Relaxed structures: amorphous Si41Al30La29 oxynitride with 32% N

A learned potential made each cell by melting and quenching, and DFT then relaxed it at 0 K.

A cell of the glass, with its volume free (Al12La11N19O40Si17), relaxed in r2SCAN+rVV10:
99
Lattice="10.8949 0 0 0 10.8949 0 0 0 10.8949" pbc="T T T"
Si 0.276 10.044 0.028
Si 6.581 7.187 0.222
N 2.195 3.969 0.258
Al 6.714 4.214 0.418
O 1.202 7.306 0.418
N 5.814 8.729 0.547
Si 0.575 4.228 0.575
O 8.176 7.49 0.6
Al 2.509 8.495 0.662
O 5.967 5.778 0.799
O 8.359 1.065 0.892
N 10.234 3.153 0.979
Si 9.912 1.537 1.163
O 5.44 0.433 1.369
La 3.431 2.216 1.355
O 10.881 9.304 1.457
O 7.274 3.335 1.785
O 0.399 5.295 1.877
Al 0.303 7.085 1.943
Al 5.006 9.685 1.944
Si 8.294 7.984 2.183
N 3.26 9.097 2.183
O 8.439 9.581 2.516
O 3.81 4.332 2.664
La 9.018 4.52 2.67
N 10.192 0.965 2.797
O 6.894 7.428 2.788
N 9.567 7.142 2.894
Al 10.134 10.014 2.908
La 7.07 1.22 3.018
O 1.869 2.008 3.294
O 1.408 7.243 3.349
N 4.946 2.129 3.674
Si 0.288 1.929 3.794
Al 3.723 8.357 3.789
N 5.383 9.536 3.807
O 10.774 3.497 3.873
Si 4.815 3.804 3.855
La 1.86 4.789 3.906
O 6.243 4.621 3.993
Si 6.181 8.027 4.162
O 4.828 7.086 4.354
N 0.14 9.492 4.49
La 3.448 0.75 4.703
Al 9.12 6.998 4.728
Si 0.932 7.969 4.78
O 7.788 2.742 4.93
O 3.885 4.177 5.202
N 8.666 5.257 5.219
Si 7.242 4.286 5.262
N 7.549 7.971 5.252
O 2.562 8.205 5.267
N 0.26 1.315 5.44
N 10.864 6.855 5.635
O 8.886 10.756 5.599
Si 10.534 10.632 5.675
Al 7.842 9.472 6.192
Al 10.179 5.223 6.367
O 2.56 2.004 6.53
O 0.546 3.923 6.455
Si 0.995 2.358 6.677
N 6.382 4.361 6.727
O 3.926 10.605 6.702
Al 4.513 4.504 6.834
Al 3.382 7.608 6.846
O 6.547 10.478 6.816
O 5.047 8.248 6.863
La 7.693 1.907 7.15
O 10.876 10.084 7.216
O 3.607 5.948 7.358
Si 5.161 9.794 7.363
La 7.212 6.543 7.521
O 8.64 8.79 7.674
O 2.193 8.313 7.928
N 9.507 5.702 8.029
O 0.628 1.753 8.157
Si 9.618 9.915 8.324
O 4.206 3.641 8.362
La 2.47 0.022 8.477
N 8.877 0.433 8.709
O 6.126 1.743 8.841
O 9.308 3.077 8.826
La 0.533 7.125 8.861
N 4.923 9.864 9.025
Al 10.174 1.62 9.291
Si 4.803 2.507 9.339
Si 9.333 4.633 9.33
N 6.056 7.163 9.47
O 10.386 9.22 9.653
O 3.664 1.507 9.876
Si 5.004 8.453 9.913
O 7.959 4.792 10.195
O 10.721 5.048 10.176
La 3.764 5.366 10.174
O 3.57 7.753 10.34
La 6.887 10.892 10.383
O 1.856 9.841 10.584
O 5.245 3.396 10.687
N 10.843 0.774 10.821

A cell of the glass, with its volume free (Al12La13N19O41Si16), relaxed in r2SCAN+rVV10:
101
Lattice="11.2724 0 0 0 11.2724 0 0 0 11.2724" pbc="T T T"
La 10.118 2.593 0.132
Si 4.27 4.597 0.054
Si 11.19 8.635 0.134
O 4.367 10.062 0.07
Si 7.085 0.728 0.278
N 0.136 4.616 0.272
Si 10.174 5.783 0.364
O 7.189 10.389 0.447
O 5.847 7.819 0.533
O 3.5 5.929 0.788
La 1.726 11.088 0.828
La 6.919 5.886 0.944
Al 5.82 9.462 0.993
O 5.283 4.002 1.279
O 6.841 1.553 1.67
O 11.018 9.151 1.653
La 1.879 4.439 1.769
O 0.259 1.365 1.86
O 9.591 5.944 1.899
O 4.045 1.226 2.09
Al 5.287 2.47 2.177
O 5.518 9.882 2.63
O 9.28 2.374 2.668
O 2.669 10.213 2.938
Al 4.248 11.038 3.052
Al 7.683 1.957 3.188
Si 10.836 2.059 3.16
O 0.251 3.546 3.223
O 7.456 5.637 3.272
Al 10.232 9.083 3.257
Si 8.991 6.276 3.425
N 8.868 7.901 3.637
O 9.308 10.544 3.615
N 6.137 2.83 3.804
O 1.295 5.852 3.854
O 3.003 7.898 4.122
Si 2.023 9.248 4.122
N 0.421 8.907 4.298
O 3.771 5.273 4.38
La 7.161 9.4 4.383
O 7.618 0.786 4.517
O 9.754 5.301 4.549
O 4.813 0.148 4.637
Al 0.158 4.712 4.556
Si 2.621 6.403 4.612
N 10.917 1.423 4.709
La 5.989 5.121 4.914
Al 5.977 1.424 5.009
Al 9.45 0.281 5.078
O 2.504 1.915 5.531
O 5.869 7.502 5.546
O 2.204 10.052 5.575
Si 0.88 2.021 5.794
Al 0.396 9.512 6.037
N 0.56 3.732 6.062
O 2.322 6.33 6.233
N 9.969 10.211 6.384
O 5.327 1.93 6.533
O 6.368 10.231 6.483
La 9.51 3.587 6.721
La 3.777 11.218 6.724
La 3.259 3.783 6.785
N 8.68 1.363 6.878
O 0.701 1.079 7.123
Si 5.296 7.358 7.068
N 5.173 5.687 7.342
O 3.817 8.174 7.338
N 0.874 8.39 7.445
Si 2.274 7.476 7.454
Si 9.277 11.209 7.561
Si 6.56 9.805 8.034
N 9.702 5.769 8.189
O 6.299 8.153 8.152
La 6.735 1.791 8.429
La 10.009 8.154 8.436
O 1.9 2.953 8.539
N 7.317 4.24 8.493
O 4.791 3.349 8.609
N 8.145 10.241 8.572
Al 0.243 1.647 8.709
Si 5.646 4.757 8.708
O 2.409 6.567 8.823
N 5.289 10.67 8.763
O 10.281 0.292 8.864
O 10.435 3.067 8.905
La 0.656 5.009 9.223
Si 8.585 5.074 9.197
O 3.223 0.658 9.933
Al 2.519 2.281 10.03
Al 9.077 10.877 10.068
N 5.285 5.43 10.24
Si 4.643 11.202 10.182
O 0.878 1.513 10.417
La 3.774 7.614 10.524
N 8.368 1.192 10.633
O 10.214 9.667 10.557
O 5.657 1.094 10.784
N 10.693 7.149 10.796
N 8.759 5.06 10.858
O 1.518 8.982 11.08
N 3.035 3.5 11.182

A cell of the glass, with its volume free (Al12La11N19O40Si17), relaxed in r2SCAN+rVV10:
99
Lattice="10.8848 0 0 0 10.8848 0 0 0 10.8848" pbc="T T T"
Si 4.664 5.773 0.032
O 2.325 3.582 0.177
O 0.306 1.712 0.529
Si 9.101 9.082 0.454
O 3.118 9.607 0.541
Al 2.022 1.948 0.668
O 6.178 6.021 0.681
O 10.426 10.108 0.697
Al 3.933 0.292 0.77
Si 10.153 6.411 0.898
Si 7.278 4.745 1.01
O 8.72 1.369 1.065
La 5.624 8.619 1.111
O 5.643 0.413 1.176
Al 1.912 5.005 1.169
O 3.612 5.529 1.245
N 8.877 5.365 1.415
Si 10.187 0.742 1.471
N 8.252 8.742 1.863
N 2.804 1.071 2.006
N 10.678 7.25 2.333
N 6.804 4.162 2.55
La 1.567 9.757 2.589
N 1.377 5.009 2.943
N 10.688 0.542 3.013
Si 9.327 8.125 3.017
O 4.737 9.523 3.032
La 6.96 1.307 3.148
Al 8.143 5.209 3.285
La 4.442 4.451 3.477
Si 0.926 6.578 3.518
Si 3.13 1.476 3.608
N 2.15 7.742 3.623
O 4.702 1.996 3.776
O 4.658 6.676 3.765
O 8.48 6.99 3.921
O 2.311 2.755 4.112
O 10.077 8.981 4.186
O 10.144 3.19 4.348
O 8.056 10.613 4.273
Al 0.928 3.804 4.362
Al 9.781 10.73 4.404
Si 4.339 10.058 4.51
N 2.894 0.079 4.573
Si 3.472 7.383 4.571
N 0.272 6.39 5.132
O 7.603 2.309 5.208
N 8.294 4.878 5.15
O 5.625 10.759 5.2
Si 8.891 3.294 5.396
O 3.987 8.713 5.419
Al 9.381 6.373 5.466
O 5.293 4.171 5.642
La 7.166 8.846 5.623
O 2.936 6.468 5.895
O 10.322 0.202 6.055
Al 6.692 5.122 6.111
O 6.13 6.776 6.057
N 1.384 4.244 6.171
La 5.271 1.976 6.369
Si 1.393 5.937 6.382
La 1.798 10.355 6.761
O 9.455 3.062 6.904
O 8.798 7.137 6.884
Al 10.184 1.531 7.178
O 1.058 1.745 7.38
Si 1.616 3.277 7.502
O 5.673 8.909 7.525
O 4.005 0.271 7.569
O 8.002 9.802 7.676
La 4.668 6.675 7.773
O 3.144 3.153 8.026
N 6.913 4.995 7.954
N 1.273 6.457 8.044
Al 8.191 6.305 8.314
O 3.193 8.911 8.329
Si 4.56 9.846 8.337
O 5.982 2.453 8.606
O 0.255 9.663 8.564
Al 9.465 10.212 8.692
O 9.476 1.12 8.76
O 0.737 3.896 8.818
Si 7.02 9.118 8.901
Si 0.381 5.52 9.115
O 9.613 5.484 9.06
O 7.15 7.499 9.116
Si 6.322 3.981 9.158
Al 3.549 3.137 9.725
N 5.632 9.936 9.67
N 4.77 4.511 9.793
La 1.647 8.347 9.933
N 8.257 9.761 10.069
La 9.669 3.169 10.185
O 4.251 7.184 10.241
La 6.944 1.024 10.273
O 3.394 1.461 10.375
N 7.344 3.717 10.522
O 9.847 7.707 10.769
N 0.637 5.76 10.871

A cell of the glass, with its volume free (Al13La12N19O41Si16), relaxed in r2SCAN+rVV10:
101
Lattice="11.0263 0 0 0 11.0263 0 0 0 11.0263" pbc="T T T"
N 10.563 10.341 0.032
Si 3.811 6.28 0.172
La 2.07 0.886 0.433
N 2.247 3.422 0.506
N 6.4 9.129 0.595
O 1.95 9.325 0.576
O 9.028 8.051 0.727
Si 5.031 8.21 0.912
O 8.621 1.174 1.025
La 10.418 5.741 0.952
N 5.295 6.476 1.026
N 2.523 6.142 1.309
O 4.283 0.602 1.385
Al 10.325 9.076 1.395
La 6.633 2.758 1.625
Si 2.797 4.471 1.805
O 0.395 7.745 1.857
Al 2.183 8.13 1.915
N 3.973 8.749 2.146
N 4.427 4.196 2.373
N 7.099 4.799 2.427
Si 5.563 5.522 2.47
O 1.171 0.527 2.642
N 9.937 3.958 2.664
La 7.524 8.282 2.745
Al 4.626 10.554 2.782
O 9.634 9.698 2.909
La 9.889 1.058 3.117
O 1.92 4.009 3.124
O 9.307 6.648 3.076
O 5.919 1.234 3.387
Al 8.611 5.024 3.387
O 1.666 9.046 3.541
O 5.949 9.601 3.553
O 5.589 6.654 3.678
Al 0.298 3.982 3.794
Si 1.76 10.648 3.915
La 3.592 2.448 4.13
N 3.395 10.981 4.221
La 10.957 7.551 4.332
La 4.187 8.231 4.515
O 0.309 2.452 4.583
O 2.35 6.713 4.665
Si 6.528 1.189 4.881
O 8.15 1.524 4.956
O 8.491 5.286 5.115
N 0.55 0.013 5.207
O 0.441 5.082 5.195
O 5.611 2.372 5.607
O 6.231 10.853 5.712
Si 1.908 5.631 5.772
Si 0.758 1.614 5.888
O 3.017 4.452 6.012
O 9.679 8.636 6.173
N 2.366 1.834 6.39
Al 10.906 9.858 6.433
Si 7.762 5.08 6.504
O 6.079 5.246 6.521
O 1.369 8.936 6.485
Al 8.686 1.927 6.707
Al 5.997 3.48 6.908
N 10.571 1.979 7.106
N 7.844 3.475 7.116
Si 6.767 10.514 7.219
Al 2.949 3.274 7.331
N 1.402 6.307 7.257
O 3.569 8.152 7.325
O 7.099 8.901 7.361
La 3.106 10.823 7.442
O 7.997 0.495 7.47
Al 8.676 8.058 7.521
Si 1.93 7.853 7.592
N 8.38 6.204 7.656
O 4.626 3.223 8.016
La 10.703 4.773 8.132
O 10.673 10.509 8.068
O 5.444 10.782 8.13
La 5.273 6.971 8.309
Si 10.925 1.082 8.53
O 1.889 3.606 8.663
O 1.41 0.974 9.068
O 9.425 8.399 9.089
N 1.511 8.583 9.094
O 6.463 4.938 9.265
Si 7.846 5.817 9.289
Al 10.861 9.338 9.483
Al 5.097 3.89 9.65
O 9.832 1.489 9.678
O 7.193 7.256 9.743
O 3.439 10.439 9.827
N 3.731 5.133 9.916
O 9.089 5.17 10.048
Si 2.149 4.356 10.117
O 0.793 5.293 10.072
O 8.039 10.491 10.104
Si 2.719 9.005 10.222
La 5.688 0.15 10.488
N 3.984 7.873 10.452
Al 7.937 8.692 10.519
O 5.643 2.559 10.585
Si 9.239 0.369 10.769

A cell of the glass, with its volume free (Al12La11N19O40Si17), relaxed in r2SCAN+rVV10:
99
Lattice="11.052 0 0 0 11.052 0 0 0 11.052" pbc="T T T"
La 3.294 4.481 0.13
O 1.247 10.475 0.132
La 6.59 6.692 0.208
O 8.545 1.616 0.393
N 10.571 7.047 0.369
N 2.371 2.304 0.495
La 11.005 2.715 0.546
O 5.993 3.035 0.527
O 9.001 9.95 0.959
Al 9.948 8.493 1.249
N 4.358 7.014 1.268
Al 1.147 7.254 1.488
Si 1.101 10.433 1.791
Si 5.964 3.665 2.009
O 6.726 8.447 1.962
La 4.573 9.475 2.022
N 6.775 5.16 2.073
O 0.149 0.678 2.184
N 0.495 8.905 2.186
O 1.382 3.85 2.299
O 4.357 3.87 2.266
O 9.689 3.158 2.428
O 2.59 10.755 2.391
O 9.096 7.615 2.568
O 5.915 0.161 2.834
La 8.868 0.757 2.831
La 2.743 2.049 2.871
O 6.58 2.592 3.114
N 1.614 6.419 3.085
Si 7.761 8.333 3.212
La 4.182 6.191 3.502
Si 1.47 4.815 3.623
Si 7.249 5.476 3.647
Si 5.934 1.321 3.939
Si 9.75 3.744 3.924
O 8.65 4.914 4.169
O 7.183 7.053 4.169
N 8.265 9.616 4.155
La 10.818 7.47 4.269
O 4.353 8.416 4.277
O 0.003 4.643 4.357
O 6.053 4.814 4.549
O 4.49 1.545 4.626
N 2.758 4.347 4.637
O 9.505 2.418 4.83
O 7.054 0.975 5.081
Al 7.281 10.304 5.489
Si 4.305 8.999 5.814
N 3.201 10.301 6.023
Al 3.738 0.954 6.184
Si 3.062 3.905 6.248
Al 6.03 4.586 6.234
O 5.93 9.375 6.183
O 9.744 6.719 6.286
O 0.83 8.173 6.418
N 2.478 2.294 6.54
O 4.757 3.496 6.671
O 7.625 4.334 6.935
O 5.564 6.109 6.892
La 8.929 1.948 6.971
O 8.214 10.624 6.958
O 0.041 0.86 7.057
La 7.556 7.191 7.108
Al 2.192 9.148 7.128
N 3.731 8.086 7.167
O 0.169 3.484 7.26
O 2.919 5.119 7.324
Si 1.067 2.126 7.438
Si 10.741 7.463 7.365
O 4.972 0.978 7.501
Al 4.062 6.417 7.852
O 9.722 8.643 7.853
Al 5.088 2.567 8.215
Si 8.732 9.836 8.302
Si 7.723 4.252 8.623
Al 10.85 4.57 8.569
N 0.091 6.397 8.577
Al 0.251 0.069 8.731
N 1.485 9.761 8.693
La 5.233 10.045 8.738
O 7.433 8.973 8.847
N 6.77 2.883 8.941
O 9.273 3.794 8.911
N 1.164 1.714 9.123
O 7.515 5.768 9.145
N 9.523 10.967 9.246
O 3.756 2.851 9.331
N 4.529 6.418 9.66
O 3.381 0.325 9.857
Si 2.649 1.79 9.986
Si 2.392 10.013 10.089
O 0.565 4.636 10.224
Si 0.497 6.375 10.247
O 6.734 0.251 10.295
Al 6.973 2.014 10.583
N 3.685 9.043 10.572
Al 8.479 11.016 10.744
Si 3.632 7.353 10.78
N 2.029 6.742 10.96

A cell of the glass, with its volume free (Al12La13N19O41Si16), relaxed in r2SCAN+rVV10:
101
Lattice="11.0914 0 0 0 11.0914 0 0 0 11.0914" pbc="T T T"
La 7.286 2.329 0.076
Si 0.047 2.467 0.112
Si 1.697 10.802 0.126
O 3.203 0.24 0.192
N 10.067 8.759 0.238
La 7.459 5.74 0.342
N 5.111 9.265 0.388
Al 4.895 11.08 0.356
O 9.784 5.918 0.533
Si 4.364 4.496 0.723
Al 6.962 9.322 0.959
O 1.567 5.711 1.446
O 4.785 5.921 1.406
O 1.346 9.809 1.371
N 9.991 10.993 1.373
N 3.608 3.195 1.587
Si 10.769 9.453 1.629
O 11.079 2.73 1.717
La 3.399 7.839 1.709
O 5.374 0.954 1.818
N 6.172 3.606 2.066
O 8.47 2.479 2.233
Al 9.901 1.466 2.338
Si 4.92 2.486 2.472
O 8.257 5.206 2.548
La 10.618 5.852 2.623
O 7.188 9.327 2.669
Si 7.628 3.73 2.919
N 10.705 8.408 2.933
O 2.532 0.811 3.36
La 1.748 2.813 3.508
O 4.509 7.795 3.513
O 10.478 1.415 3.933
La 5.578 10.611 4.005
N 4.795 2.349 4.183
La 5.006 5.681 4.241
La 8.313 8.162 4.366
O 2.698 5.004 4.546
Si 0.279 8.729 4.471
O 1.722 9.429 4.547
N 7.47 3.69 4.595
Al 2.172 11.071 4.828
O 7.238 0.872 4.938
N 10.009 4.953 4.916
O 0.428 7.164 4.956
Al 6.409 2.367 5.189
O 7.372 6.205 5.28
O 10.156 9.466 5.288
Si 8.362 4.848 5.48
O 6.879 9.456 5.467
La 9.591 0.679 5.741
O 3.697 0.24 5.818
O 1.082 0.981 5.754
Al 3.959 2.069 5.86
Si 10.98 5.938 5.897
Si 2.616 4.812 6.216
N 2.417 3.076 6.317
O 5.465 2.524 6.723
N 4.133 5.435 6.787
N 1.187 5.556 6.944
O 9.794 6.51 6.881
O 4.9 8.428 6.88
O 8.187 4.348 7.048
Si 1.274 1.935 7.09
Al 6.56 8.918 7.076
O 8.185 8.435 7.438
O 1.116 10.152 7.439
N 10.746 2.159 7.634
Al 4.244 7.017 7.697
La 3.296 10.126 7.923
Si 9.391 7.59 8.021
La 6.101 4.388 8.118
O 2.347 1.355 8.249
Al 1.255 6.902 8.327
O 2.77 7.754 8.282
O 7.921 0.947 8.535
N 10.899 8.161 8.539
O 6.259 9.694 8.714
La 9.923 4.362 8.785
Si 0.303 9.76 8.765
Al 9.717 1.292 8.92
O 5.449 6.909 9.051
O 8.968 6.678 9.309
Si 6.868 0.027 9.417
N 10.156 10.706 9.398
O 7.773 4.185 9.734
N 5.502 0.905 9.945
N 0.769 6.186 9.919
O 1.583 9.856 9.893
Al 5.855 8.328 10
La 3.295 2.367 10.081
N 9.697 2.382 10.401
Al 10.347 7.168 10.451
O 1.025 3.663 10.619
O 5.321 3.89 10.578
O 3.166 4.944 10.655
Si 9.432 10.319 10.915
N 7.724 10.642 10.874
O 1.044 1.178 10.975
Si 1.579 5.218 10.983
O 7.228 7.91 11.025
